Relaxed structures from a DFT study of interstitial C in HfO2 (P21/c)

They can include metastable forms and reference structures, such as a clean host or a free molecule. Learned potentials proposed many of the starting structures, and made any amorphous part.

A periodic cell (CHf48O96, charge -2), relaxed in HSE06:
145
Lattice="-4.2489 10.3633 -5.2169 4.2489 10.3633 5.2169 11.0918 -5.1816 -5.2374" pbc="T T T"
Hf 7.726 5.385 -8.917
O 6.155 6.533 -7.925
O 6.656 9.035 -7.727
O 6.625 3.872 -7.638
O 8.498 0.903 -7.067
O 3.351 6.062 -7.03
O 8.498 6.057 -7.011
O 8.478 11.234 -7.045
Hf 5.079 10.147 -6.756
Hf 5.075 4.965 -6.745
Hf 7.295 2.381 -6.333
Hf 2.181 7.558 -6.309
Hf 7.308 7.552 -6.32
O -1.023 8.495 -6.116
O 8.975 -1.657 -6.012
O 3.891 3.478 -6.011
O 9.016 3.471 -6.027
O 3.911 8.636 -6.032
O 9.027 8.642 -6.036
O 10.724 -3.77 -5.35
O 5.736 1.265 -5.357
O 10.841 1.277 -5.358
O 10.858 11.556 -5.356
O 0.659 6.404 -5.327
O 5.739 6.44 -5.33
O 10.859 6.431 -5.343
O 0.62 11.615 -5.336
O 5.704 11.616 -5.341
O 6.199 3.923 -5.079
O 1.146 9.113 -5.095
O 6.222 9.108 -5.127
O 8.034 12.065 -4.455
O 8.045 1.723 -4.434
O 2.943 6.894 -4.416
O 8.042 6.905 -4.419
O -2.199 12.145 -4.389
O 2.924 12.09 -4.417
Hf 9.761 2.811 -4.153
Hf 9.797 13.228 -4.231
Hf 9.769 -2.369 -4.141
Hf 4.646 2.801 -4.138
Hf -0.447 7.975 -4.148
Hf 4.656 7.987 -4.147
Hf 9.773 7.984 -4.149
Hf -0.478 13.177 -4.131
Hf 4.647 13.171 -4.142
Hf 6.878 0.22 -3.714
Hf 11.986 0.221 -3.717
Hf 1.761 5.385 -3.693
Hf 6.864 5.398 -3.7
Hf 12.001 5.39 -3.691
Hf 1.756 10.58 -3.697
Hf 6.883 10.588 -3.725
Hf 11.99 10.601 -3.735
Hf 6.877 15.76 -3.701
O 8.582 -0.848 -3.412
O 3.471 4.296 -3.404
O 8.572 4.309 -3.423
O -1.612 9.473 -3.401
O 3.486 9.5 -3.429
O 8.593 9.489 -3.434
O 3.474 14.673 -3.426
O 8.553 14.664 -3.391
O 10.435 11.706 -2.751
O 5.332 1.336 -2.742
O 10.409 1.331 -2.746
O 0.205 6.512 -2.728
O 5.301 6.517 -2.728
O 10.406 6.514 -2.737
O 0.193 11.694 -2.72
O 5.307 11.697 -2.736
O 5.293 16.882 -2.73
O 5.801 -1.33 -2.513
O 0.67 3.831 -2.482
O 5.776 3.848 -2.487
O 10.869 3.848 -2.521
O 0.694 9.028 -2.493
O 5.791 9.021 -2.527
O 10.9 9.03 -2.518
O 0.67 14.198 -2.496
O 5.772 14.212 -2.502
O 2.632 0.987 -1.923
O 7.611 0.873 -1.807
O 7.608 6.046 -1.811
O 2.506 6.058 -1.813
O 12.727 6.08 -1.828
O 2.509 11.232 -1.811
O 7.62 11.238 -1.839
O 2.476 16.357 -1.807
Hf 4.229 -0.22 -1.551
Hf 9.343 10.158 -1.556
Hf -0.896 4.963 -1.519
Hf 4.212 4.957 -1.515
Hf 9.329 4.967 -1.536
Hf -0.891 10.142 -1.522
Hf 4.229 10.146 -1.545
Hf -0.884 15.333 -1.52
Hf 4.203 15.329 -1.527
Hf 1.322 2.317 -1.064
Hf 6.433 2.374 -1.09
Hf 11.542 2.369 -1.1
Hf 1.324 7.558 -1.09
Hf 6.44 7.563 -1.101
Hf 11.56 7.559 -1.099
Hf 1.326 12.732 -1.081
Hf 6.442 12.738 -1.104
Hf 1.342 17.983 -1.106
O 3.026 3.484 -0.788
O 8.146 3.461 -0.816
O 13.14 3.518 -0.831
O 3.044 8.649 -0.82
O 8.163 8.641 -0.83
O 3.054 13.806 -0.802
O 1.163 -0.425 -0.494
O 4.875 6.439 -0.124
O 9.978 6.442 -0.132
O 4.877 11.615 -0.126
O 5.368 9.113 0.048
O 5.35 3.926 0.113
O 10.436 3.931 0.105
O 0.232 3.966 0.114
O 0.242 9.106 0.114
O 10.454 9.122 0.095
O 0.258 14.258 0.119
O 5.355 14.269 0.12
C 0.227 19.46 0.107
O 7.204 12.062 0.738
O 2.064 6.9 0.79
O 7.178 6.909 0.796
O 12.266 6.93 0.806
O 2.085 12.064 0.798
O 2.128 17.227 0.769
Hf 3.793 7.989 1.063
Hf 8.905 7.986 1.068
Hf 3.793 13.162 1.095
Hf 6.003 5.4 1.528
Hf 6.018 10.578 1.498
O 2.618 4.331 1.802
O 2.594 9.466 1.814
O 7.74 9.496 1.774
O 2.61 14.656 1.814
O 4.43 6.507 2.485
O 4.477 11.684 2.486
O 4.937 8.982 2.567
Hf 3.4 10.145 3.718

A periodic cell (CHf48O96, charge -1, net moment 1 μB), relaxed in HSE06:
145
Lattice="-4.2489 10.3633 -5.2169 4.2489 10.3633 5.2169 11.0918 -5.1816 -5.2374" pbc="T T T"
Hf 7.78 5.425 -9.005
O 6.174 6.515 -7.945
O 6.661 3.853 -7.751
O 6.655 9.031 -7.719
O 8.462 0.869 -7.042
O 8.471 6.013 -7.046
O 3.367 6.053 -7.038
O 8.476 11.241 -7.021
Hf 5.095 4.969 -6.769
Hf 5.087 10.148 -6.747
Hf 7.298 2.383 -6.329
Hf 7.314 7.539 -6.332
Hf 2.183 7.551 -6.312
O 9.032 3.45 -6.06
O -1.023 8.359 -6.104
O 9.004 -1.707 -6.031
O 3.909 3.471 -6.036
O 3.912 8.635 -6.034
O 9.031 8.628 -6.048
O 5.742 1.256 -5.357
O 10.847 1.272 -5.355
O 10.848 6.431 -5.35
O 10.863 11.622 -5.35
O 10.736 -3.878 -5.302
O 0.661 6.386 -5.314
O 5.742 6.431 -5.343
O 0.606 11.641 -5.321
O 5.749 11.624 -5.346
O 6.215 3.918 -5.119
O 1.126 9.116 -5.104
O 6.221 9.101 -5.119
O 8.048 1.725 -4.436
O 2.946 6.888 -4.422
O 8.049 6.892 -4.434
O 2.935 12.079 -4.425
O 8.056 12.092 -4.436
O -2.265 12.272 -4.263
Hf 4.643 2.784 -4.15
Hf 9.765 2.807 -4.157
Hf 9.767 7.976 -4.154
Hf 4.653 13.165 -4.152
Hf 9.777 13.185 -4.162
Hf 9.747 -2.378 -4.123
Hf -0.45 7.957 -4.148
Hf 4.651 7.985 -4.145
Hf -0.466 13.209 -4.107
Hf 6.873 0.213 -3.704
Hf 11.984 0.226 -3.7
Hf 1.762 5.382 -3.692
Hf 6.864 5.393 -3.706
Hf 12.003 5.392 -3.699
Hf 1.751 10.582 -3.701
Hf 6.881 10.58 -3.722
Hf 11.973 10.58 -3.717
Hf 6.864 15.762 -3.703
O -1.595 9.524 -3.48
O 8.592 -0.852 -3.413
O 3.46 4.269 -3.394
O 8.587 4.313 -3.43
O 3.478 9.493 -3.423
O 8.593 9.483 -3.436
O 3.486 14.671 -3.43
O 8.587 14.68 -3.432
O 5.354 1.33 -2.742
O 10.423 1.345 -2.738
O 0.191 6.511 -2.722
O 5.309 6.518 -2.734
O 10.422 6.514 -2.733
O 0.19 11.696 -2.715
O 5.306 11.691 -2.741
O 10.411 11.701 -2.745
O 5.289 16.861 -2.723
O 5.804 -1.371 -2.527
O 5.779 3.847 -2.503
O 0.639 3.861 -2.495
O 10.899 3.854 -2.515
O 0.68 9.026 -2.498
O 5.79 9.027 -2.508
O 10.895 9.025 -2.515
O 0.672 14.198 -2.497
O 5.788 14.204 -2.515
O 2.768 1.379 -2.032
O 7.627 11.235 -1.856
O 7.627 0.87 -1.806
O 2.511 6.075 -1.825
O 7.614 6.055 -1.814
O 12.746 6.055 -1.817
O 2.5 11.229 -1.81
O 2.465 16.326 -1.786
Hf 4.188 -0.228 -1.496
Hf -0.915 4.978 -1.522
Hf 4.212 4.962 -1.519
Hf 9.331 4.967 -1.539
Hf -0.892 10.149 -1.535
Hf 4.22 10.146 -1.536
Hf 9.335 10.146 -1.542
Hf -0.889 15.341 -1.513
Hf 4.225 15.312 -1.528
C 2.127 0.396 -1.226
Hf 6.434 2.366 -1.1
Hf 11.572 2.396 -1.1
Hf 1.325 7.563 -1.091
Hf 6.44 7.561 -1.092
Hf 11.559 7.551 -1.099
Hf 1.324 12.73 -1.085
Hf 6.446 12.725 -1.11
Hf 1.37 17.911 -1.099
Hf 1.264 2.431 -1.005
O 8.158 3.458 -0.821
O 13.287 3.485 -0.829
O 3.049 8.644 -0.807
O 8.15 8.653 -0.802
O 3.054 13.8 -0.816
O 2.995 3.575 -0.703
O 4.875 6.445 -0.122
O 9.972 6.44 -0.122
O 4.868 11.616 -0.127
O 5.368 3.931 0.106
O 10.467 3.93 0.095
O 0.194 3.963 0.132
O 0.241 9.112 0.113
O 5.362 9.118 0.099
O 10.459 9.112 0.094
O 0.24 14.284 0.113
O 5.363 14.26 0.109
O 0.252 19.456 0.097
O 7.217 12.023 0.698
O 2.056 6.915 0.807
O 7.173 6.918 0.817
O 12.26 6.928 0.808
O 2.061 12.09 0.804
O 2.051 17.284 0.831
Hf 3.785 7.978 1.082
Hf 8.903 7.999 1.092
Hf 3.785 13.173 1.082
Hf 6.013 5.389 1.518
Hf 6 10.57 1.51
O 2.629 4.375 1.834
O 2.625 9.503 1.803
O 7.723 9.525 1.813
O 2.6 14.682 1.795
O 4.448 6.494 2.49
O 4.434 11.705 2.467
O 4.9 8.958 2.672
Hf 3.434 10.176 3.694

A periodic cell (CHf48O96, charge +3, net moment 1 μB), relaxed in HSE06:
145
Lattice="-4.2489 10.3633 -5.2169 4.2489 10.3633 5.2169 11.0918 -5.1816 -5.2374" pbc="T T T"
Hf 7.544 5.496 -8.891
O 6.084 6.553 -7.898
O 6.687 3.863 -7.789
O 6.651 9.038 -7.735
O 8.481 0.882 -7.056
O 8.468 5.971 -7.072
O 3.344 6.007 -6.991
O 8.458 11.2 -7.021
Hf 5.058 4.951 -6.718
Hf 5.09 10.163 -6.748
Hf 7.322 2.402 -6.338
Hf 2.237 7.535 -6.315
Hf 7.297 7.56 -6.302
O 9.072 3.47 -6.143
O 9.042 8.591 -6.066
O -1.255 8.658 -6.115
O 9.009 -1.706 -6.035
O 3.898 3.429 -5.997
O 3.93 8.626 -6.045
C -1.972 9.695 -5.522
O 10.839 1.266 -5.356
O 10.857 11.654 -5.356
O 10.783 -3.866 -5.32
O 5.75 1.27 -5.34
O 5.733 6.429 -5.318
O 0.597 6.451 -5.335
O 10.881 6.46 -5.31
O 0.677 11.622 -5.33
O 5.735 11.619 -5.348
O 1.106 9.083 -5.168
O 6.225 3.923 -5.144
O 6.229 9.096 -5.124
O 8.067 1.762 -4.456
O 2.908 6.907 -4.401
O 8.061 6.895 -4.44
O 2.946 12.092 -4.401
O 7.996 12.111 -4.415
O -2.351 12.291 -4.257
Hf 9.79 2.819 -4.163
Hf -0.382 7.857 -4.15
O -1.522 9.786 -4.218
Hf 9.723 -2.346 -4.14
Hf 4.652 2.794 -4.147
Hf 4.653 7.974 -4.138
Hf 9.766 8.003 -4.131
Hf -0.501 13.151 -4.118
Hf 4.68 13.159 -4.139
Hf 9.676 13.183 -4.101
Hf 6.923 0.241 -3.759
Hf 11.973 0.221 -3.704
Hf 1.793 5.36 -3.677
Hf 6.881 5.388 -3.709
Hf 12.025 5.405 -3.681
Hf 1.746 10.597 -3.704
Hf 6.859 10.566 -3.7
Hf 11.988 10.591 -3.706
Hf 6.854 15.764 -3.699
O 8.622 4.325 -3.45
O 8.617 -0.808 -3.45
O 3.502 4.321 -3.422
O 3.433 9.478 -3.429
O 8.591 9.507 -3.433
O 8.525 14.643 -3.354
O 3.491 14.67 -3.424
O 5.313 1.322 -2.729
O 10.42 1.364 -2.734
O 0.217 6.503 -2.722
O 5.299 6.494 -2.723
O 10.444 6.534 -2.72
O 0.146 11.688 -2.713
O 5.291 11.68 -2.72
O 10.419 11.712 -2.73
O 5.299 16.878 -2.72
O 5.866 -1.364 -2.548
O 0.656 3.836 -2.483
O 5.803 3.829 -2.52
O 10.936 3.863 -2.51
O 0.476 9.035 -2.549
O 5.764 9.014 -2.529
O 10.907 9.048 -2.518
O 0.678 14.188 -2.506
O 5.786 14.183 -2.495
O 7.591 0.86 -1.819
O 2.479 5.997 -1.76
O 7.625 6.048 -1.824
O 12.76 6.052 -1.79
O 2.452 11.213 -1.808
O 7.601 11.225 -1.796
O 2.514 16.39 -1.822
Hf 4.498 -0.177 -1.588
Hf 4.194 10.145 -1.562
Hf -0.915 4.974 -1.529
Hf 4.229 4.95 -1.531
Hf 9.356 4.979 -1.546
Hf 9.337 10.164 -1.536
Hf -0.923 15.301 -1.537
Hf 4.246 15.302 -1.544
Hf -0.848 10.249 -1.416
Hf 1.244 17.754 -1.209
O 2.455 0.43 -1.123
Hf 6.488 2.414 -1.076
Hf 11.569 2.382 -1.108
Hf 6.444 7.542 -1.114
Hf 1.306 7.553 -1.085
Hf 11.543 7.573 -1.094
Hf 6.431 12.718 -1.071
Hf 1.354 12.774 -1.069
Hf 1.27 2.448 -0.984
O 3.091 3.307 -0.882
O 13.407 3.373 -0.854
O 8.186 3.471 -0.809
O 3.018 8.631 -0.831
O 8.143 8.661 -0.8
O 3.077 13.81 -0.796
O 0.929 19.73 -0.186
O 4.873 6.434 -0.13
O 9.97 6.454 -0.12
O 4.863 11.598 -0.106
O 0.232 3.949 0.09
O 5.338 3.923 0.093
O 10.497 3.938 0.093
O 0.259 9.139 0.113
O 5.339 9.104 0.051
O 10.468 9.121 0.082
O 0.236 14.31 0.11
O 5.368 14.29 0.118
O 2.021 6.94 0.814
O 7.165 6.921 0.805
O 12.265 6.927 0.823
O 2.098 12.106 0.834
O 2.066 17.337 0.79
O 7.158 12.058 0.903
Hf 3.759 7.965 1.048
Hf 8.897 7.985 1.054
Hf 3.819 13.164 1.104
Hf 5.975 10.465 1.44
Hf 6.015 5.358 1.477
O 2.647 4.376 1.759
O 2.652 9.524 1.801
O 2.63 14.702 1.782
O 7.756 9.554 1.863
O 4.418 6.447 2.461
O 4.934 8.932 2.627
O 4.646 11.657 2.564
Hf 3.363 10.162 3.714

A periodic cell (CHf48O96, charge +4), relaxed in HSE06:
145
Lattice="-4.2489 10.3633 -5.2169 4.2489 10.3633 5.2169 11.0918 -5.1816 -5.2374" pbc="T T T"
Hf 7.74 5.468 -9.154
O 6.356 6.521 -7.962
O 6.624 9.059 -7.723
O 7.094 4.061 -7.414
O 8.462 0.885 -7.022
O 3.37 6.052 -7.022
O 8.452 11.184 -7.016
O 8.438 5.711 -6.752
C 8.097 4.489 -6.732
Hf 4.981 4.993 -6.677
Hf 5.041 10.147 -6.742
Hf 2.172 7.583 -6.299
Hf 7.219 7.67 -6.253
Hf 7.145 2.131 -6.196
O 8.812 3.651 -6.113
O 9.051 8.506 -6.14
O 9.021 -1.708 -6.025
O 3.909 3.447 -6.012
O 3.914 8.621 -6.022
O -1.236 8.687 -5.986
O 10.875 -3.906 -5.407
O 10.904 6.451 -5.368
O 10.846 11.609 -5.355
O 5.666 1.146 -5.296
O 10.805 1.285 -5.339
O 5.73 6.422 -5.329
O 0.611 6.466 -5.336
O 0.643 11.643 -5.339
O 5.712 11.593 -5.333
O 6.212 3.864 -5.103
O 1.108 9.123 -5.128
O 6.218 9.08 -5.122
O 7.986 12.074 -4.453
O 8.065 1.683 -4.441
O 2.918 6.911 -4.409
O 8.025 6.916 -4.428
O -2.16 12.123 -4.388
O 2.953 12.125 -4.427
Hf 9.671 13.066 -4.293
Hf 9.769 -2.355 -4.154
Hf -0.466 7.993 -4.151
Hf 9.76 7.976 -4.166
Hf -0.414 13.21 -4.169
Hf 4.601 2.809 -4.091
Hf 9.807 2.762 -4.057
Hf 4.623 7.97 -4.113
Hf 4.676 13.19 -4.141
Hf 1.84 10.601 -3.768
Hf 6.838 0.151 -3.656
Hf 12 0.198 -3.708
Hf 1.742 5.404 -3.701
Hf 6.867 5.387 -3.669
Hf 12.002 5.425 -3.716
Hf 6.816 10.565 -3.683
Hf 11.987 10.584 -3.712
Hf 6.908 15.748 -3.725
O 8.594 4.291 -3.467
O 8.581 9.504 -3.476
O 8.57 -0.896 -3.41
O 3.47 4.329 -3.418
O 3.518 9.53 -3.443
O 3.505 14.688 -3.416
O 8.822 14.67 -3.36
O -1.589 9.572 -3.34
O 10.418 6.531 -2.755
O 5.301 1.343 -2.717
O 10.4 1.341 -2.719
O 0.176 6.53 -2.713
O 5.296 6.515 -2.714
O 0.226 11.716 -2.749
O 5.284 11.712 -2.715
O 10.4 11.824 -2.718
O 5.359 16.873 -2.745
O 5.779 -1.332 -2.499
O 10.901 3.839 -2.538
O 0.665 3.863 -2.508
O 5.782 3.859 -2.502
O 0.783 9.004 -2.536
O 5.78 9.029 -2.501
O 10.881 9.06 -2.518
O 0.687 14.214 -2.515
O 5.841 14.219 -2.518
O 2.483 0.873 -1.789
O 7.598 0.863 -1.812
O 2.486 6.022 -1.796
O 7.615 6.041 -1.82
O 12.719 6.054 -1.844
O 2.45 11.2 -1.795
O 7.6 11.228 -1.832
O 2.53 16.437 -1.809
Hf 9.258 10.077 -1.558
Hf -0.506 10.225 -1.603
Hf 4.207 -0.19 -1.527
Hf -0.896 4.976 -1.522
Hf 4.229 4.982 -1.523
Hf 9.34 4.982 -1.545
Hf 4.206 10.153 -1.507
Hf -0.893 15.316 -1.55
Hf 4.255 15.348 -1.545
Hf 1.341 2.422 -1.134
Hf 6.454 2.405 -1.104
Hf 11.507 2.354 -1.124
Hf 1.36 7.512 -1.077
Hf 6.414 7.549 -1.086
Hf 11.553 7.572 -1.098
Hf 6.419 12.732 -1.088
Hf 1.389 12.808 -1.077
Hf 1.341 17.911 -1.094
O 13.248 3.433 -0.884
O 3.069 3.457 -0.821
O 8.202 3.458 -0.835
O 3.048 8.623 -0.812
O 8.148 8.611 -0.821
O 3.081 13.843 -0.812
O 4.86 6.444 -0.103
O 10.017 6.415 -0.119
O 4.858 11.623 -0.116
O 0.248 3.935 0.107
O 5.381 3.946 0.095
O 10.519 3.917 0.095
O 0.163 9.089 0.06
O 5.349 9.104 0.112
O 10.468 9.06 0.106
O 0.222 14.303 0.099
O 5.369 14.307 0.097
O 0.206 19.469 0.156
O 2.04 6.918 0.824
O 7.186 6.897 0.786
O 12.356 6.855 0.78
O 2.072 12.126 0.814
O 7.158 12.084 0.807
O 2.051 17.298 0.821
Hf 3.792 7.978 1.089
Hf 8.894 7.97 1.082
Hf 3.801 13.181 1.086
Hf 6.027 5.405 1.524
Hf 6.002 10.567 1.521
O 2.632 4.334 1.772
O 2.611 9.514 1.771
O 7.726 9.487 1.808
O 2.604 14.701 1.805
O 4.441 6.504 2.507
O 4.441 11.706 2.483
O 4.904 9.023 2.732
Hf 3.335 10.156 3.647

A periodic cell (CHf48O96, charge +2), relaxed in HSE06:
145
Lattice="-4.2489 10.3633 -5.2169 4.2489 10.3633 5.2169 11.0918 -5.1816 -5.2374" pbc="T T T"
Hf 7.765 5.408 -9.005
O 6.298 6.555 -7.951
O 6.643 9.067 -7.719
O 7.023 4.194 -7.243
O 3.381 6.057 -7.05
O 8.497 0.93 -7.042
O 8.47 11.217 -7.041
O 8.519 5.895 -6.889
Hf 5.052 10.14 -6.752
Hf 5.014 4.958 -6.652
Hf 2.188 7.563 -6.318
Hf 7.253 7.628 -6.276
Hf 7.218 2.264 -6.236
C 7.872 4.853 -6.181
O 9.047 8.578 -6.11
O 9.022 -1.708 -6.031
O 3.839 3.46 -6.005
O 8.84 3.808 -5.999
O 3.899 8.643 -6.023
O -1.224 8.663 -6.008
O 10.881 -3.932 -5.366
O 10.827 1.279 -5.36
O 0.623 6.445 -5.357
O 10.892 6.438 -5.366
O 5.715 11.6 -5.352
O 10.847 11.608 -5.361
O 5.723 1.169 -5.334
O 5.668 6.459 -5.344
O 0.642 11.629 -5.345
O 1.11 9.11 -5.134
O 6.215 9.086 -5.127
O 6.054 3.775 -5.028
O 8.086 1.7 -4.467
O 7.992 12.068 -4.474
O 2.919 6.893 -4.424
O 8.011 7.005 -4.402
O -2.166 12.09 -4.371
O 2.956 12.095 -4.437
Hf 9.673 13.081 -4.28
Hf -0.451 7.98 -4.159
Hf 9.766 7.999 -4.166
Hf -0.431 13.187 -4.157
Hf 9.786 -2.375 -4.146
Hf 4.565 2.765 -4.07
Hf 9.805 2.798 -4.107
Hf 4.639 7.954 -4.12
Hf 4.671 13.18 -4.148
Hf 6.921 5.343 -3.85
Hf 6.863 0.174 -3.697
Hf 11.997 0.206 -3.714
Hf 1.747 5.39 -3.705
Hf 12.003 5.416 -3.721
Hf 1.818 10.586 -3.749
Hf 6.832 10.557 -3.703
Hf 11.993 10.596 -3.709
Hf 6.918 15.745 -3.718
O 8.616 9.547 -3.474
O 8.581 -0.899 -3.421
O 3.437 4.284 -3.395
O 8.605 4.273 -3.431
O -1.586 9.504 -3.381
O 3.501 9.503 -3.431
O 3.487 14.664 -3.415
O 8.788 14.654 -3.355
O 10.43 6.542 -2.758
O 5.349 16.861 -2.758
O 5.302 1.304 -2.729
O 10.408 1.352 -2.742
O 0.189 6.511 -2.73
O 5.302 6.488 -2.75
O 0.213 11.692 -2.743
O 5.291 11.693 -2.731
O 10.44 11.873 -2.726
O 5.789 -1.341 -2.515
O 0.661 3.842 -2.496
O 5.775 3.83 -2.49
O 10.907 3.853 -2.544
O 0.76 8.995 -2.535
O 5.791 9.019 -2.509
O 10.894 9.079 -2.509
O 0.681 14.204 -2.513
O 5.817 14.208 -2.522
O 7.628 6.041 -1.88
O 2.502 0.873 -1.806
O 7.617 0.882 -1.846
O 2.504 6.026 -1.813
O 12.732 6.058 -1.847
O 2.478 11.214 -1.809
O 7.61 11.237 -1.847
O 2.53 16.437 -1.833
Hf 9.321 4.985 -1.551
Hf -0.626 10.173 -1.591
Hf 4.22 -0.214 -1.535
Hf -0.895 4.967 -1.524
Hf 4.251 4.965 -1.541
Hf 4.212 10.138 -1.52
Hf 9.283 10.109 -1.544
Hf -0.89 15.319 -1.55
Hf 4.242 15.331 -1.547
Hf 1.341 2.388 -1.101
Hf 6.451 2.392 -1.11
Hf 11.506 2.362 -1.14
Hf 1.364 7.511 -1.097
Hf 6.442 7.511 -1.135
Hf 11.557 7.568 -1.104
Hf 6.407 12.717 -1.098
Hf 1.366 12.776 -1.085
Hf 1.344 17.903 -1.092
O 13.249 3.448 -0.878
O 3.061 3.45 -0.806
O 8.185 3.467 -0.817
O 3.05 8.624 -0.814
O 8.157 8.625 -0.834
O 3.058 13.842 -0.806
O 4.876 6.436 -0.125
O 10.019 6.417 -0.128
O 4.835 11.611 -0.119
O 0.248 3.928 0.114
O 5.375 3.931 0.103
O 10.514 3.911 0.095
O 0.207 9.083 0.059
O 5.352 9.091 0.111
O 10.472 9.06 0.104
O 0.24 14.304 0.103
O 5.35 14.287 0.103
O 0.215 19.45 0.208
O 7.208 6.864 0.747
O 2.059 6.905 0.804
O 12.353 6.852 0.765
O 7.144 12.024 0.771
O 2.071 12.111 0.806
O 2.08 17.257 0.785
Hf 3.793 7.978 1.081
Hf 8.9 7.965 1.069
Hf 3.793 13.172 1.089
Hf 6.024 5.398 1.506
Hf 5.989 10.545 1.522
O 2.626 4.324 1.779
O 2.621 9.509 1.778
O 7.714 9.457 1.807
O 2.598 14.688 1.811
O 4.451 6.505 2.489
O 4.44 11.693 2.494
O 4.903 9.021 2.752
Hf 3.345 10.161 3.678

A periodic cell (CHf48O96, charge +3, net moment 1 μB), relaxed in HSE06:
145
Lattice="-4.2489 10.3633 -5.2169 4.2489 10.3633 5.2169 11.0918 -5.1816 -5.2374" pbc="T T T"
Hf 7.628 5.239 -8.842
O 6.155 6.512 -7.94
O 6.666 9.041 -7.751
O 6.635 3.84 -7.717
O 8.49 11.212 -7.115
O 8.463 0.844 -7.013
O 3.352 6.05 -7.032
O 8.437 5.986 -6.974
Hf 5.042 4.967 -6.723
Hf 5.073 10.122 -6.731
Hf 7.289 2.362 -6.294
Hf 7.293 7.543 -6.273
Hf 2.183 7.556 -6.315
O 9.071 -1.76 -6.054
O 9.027 3.451 -6.073
O 3.89 3.462 -6.008
O -1.2 8.639 -6.031
O 3.907 8.632 -6.025
O 9.028 8.659 -6.036
O 10.847 6.44 -5.368
O 0.663 11.632 -5.372
O 5.732 1.242 -5.338
O 10.816 1.281 -5.348
O 5.724 6.427 -5.32
O 0.612 6.454 -5.332
O 5.732 11.602 -5.344
O 10.847 11.611 -5.319
O 6.212 3.918 -5.119
O 1.106 9.121 -5.125
O 6.216 9.087 -5.118
O 8.044 12.043 -4.464
O 8.035 1.738 -4.415
O 2.935 6.892 -4.425
O 8.038 6.918 -4.407
O 2.901 12.113 -4.422
Hf -0.073 13.144 -4.261
Hf 9.744 -2.395 -4.159
Hf 9.731 2.858 -4.163
Hf 4.648 2.788 -4.138
Hf -0.46 7.994 -4.143
Hf 4.655 7.966 -4.134
Hf 9.769 7.983 -4.14
Hf 9.711 13.141 -4.138
Hf 4.659 13.162 -4.135
O -2.246 12.315 -4.028
Hf 6.878 0.195 -3.728
Hf 11.824 0.333 -3.743
Hf 1.758 5.405 -3.715
Hf 6.864 5.393 -3.7
Hf 11.996 5.387 -3.714
Hf 1.81 10.534 -3.69
Hf 6.861 10.558 -3.698
Hf 11.99 10.578 -3.69
Hf 6.864 15.749 -3.706
O -1.621 9.601 -3.478
O 8.622 -0.874 -3.44
O 3.448 4.271 -3.377
O 8.592 4.345 -3.439
O 3.493 9.48 -3.409
O 8.597 9.492 -3.43
O -1.826 14.335 -3.352
O 3.484 14.686 -3.427
O 8.586 14.662 -3.408
C -2.446 13.25 -3.225
O 0.224 11.714 -2.756
O 5.33 1.32 -2.74
O 10.381 1.365 -2.743
O 0.191 6.512 -2.721
O 5.291 6.5 -2.714
O 10.438 6.514 -2.738
O 5.294 11.686 -2.728
O 10.419 11.704 -2.725
O 5.301 16.876 -2.731
O 0.6 14.253 -2.559
O 5.798 -1.34 -2.522
O 0.673 3.847 -2.519
O 5.786 3.839 -2.522
O 10.902 3.853 -2.522
O 0.661 9.022 -2.515
O 5.789 9.016 -2.497
O 10.909 9.026 -2.522
O 5.786 14.201 -2.509
O 7.631 0.829 -1.824
O 2.499 6.042 -1.819
O 7.608 6.041 -1.799
O 12.757 6.052 -1.83
O 2.497 11.21 -1.8
O 7.617 11.241 -1.828
O 2.491 16.417 -1.793
O 2.506 0.91 -1.724
Hf 4.227 -0.227 -1.555
Hf 4.224 4.989 -1.555
Hf -0.913 4.978 -1.54
Hf 9.348 4.984 -1.537
Hf 4.228 10.141 -1.51
Hf 9.33 10.145 -1.544
Hf -0.886 10.152 -1.522
Hf 4.232 15.332 -1.531
Hf -0.861 15.396 -1.421
Hf 1.294 2.442 -1.189
Hf 6.537 2.369 -1.173
Hf 11.544 2.38 -1.103
Hf 1.329 7.555 -1.101
Hf 6.451 7.561 -1.088
Hf 11.563 7.552 -1.114
Hf 1.331 12.731 -1.089
Hf 6.434 12.729 -1.091
Hf 1.339 17.936 -1.07
O 8.218 3.427 -0.85
O 13.264 3.448 -0.821
O 3.037 8.628 -0.795
O 8.164 8.648 -0.807
O 3.031 13.825 -0.828
O 3.067 3.452 -0.67
O -0.066 1.249 -0.081
O 4.878 6.432 -0.1
O 9.997 6.44 -0.123
O 4.868 11.617 -0.113
O 0.28 3.94 0.115
O 10.483 3.914 0.1
O 5.492 3.965 0.058
O 0.246 9.105 0.103
O 5.346 9.108 0.124
O 10.494 9.096 0.086
O 0.252 14.298 0.104
O 5.34 14.296 0.096
O 0.201 19.432 0.134
O 2.093 6.804 0.778
O 7.189 6.943 0.813
O 12.32 6.873 0.772
O 2.063 12.082 0.783
O 7.171 12.074 0.811
O 2.049 17.306 0.836
Hf 3.774 13.168 1.05
Hf 3.786 7.975 1.084
Hf 8.923 7.997 1.072
Hf 6.058 5.457 1.535
Hf 6.004 10.572 1.526
O 2.614 9.47 1.818
O 7.726 9.507 1.812
O 2.622 14.688 1.797
O 4.407 6.498 2.515
O 4.444 11.71 2.492
O 4.927 9.028 2.736
Hf 3.357 10.135 3.698
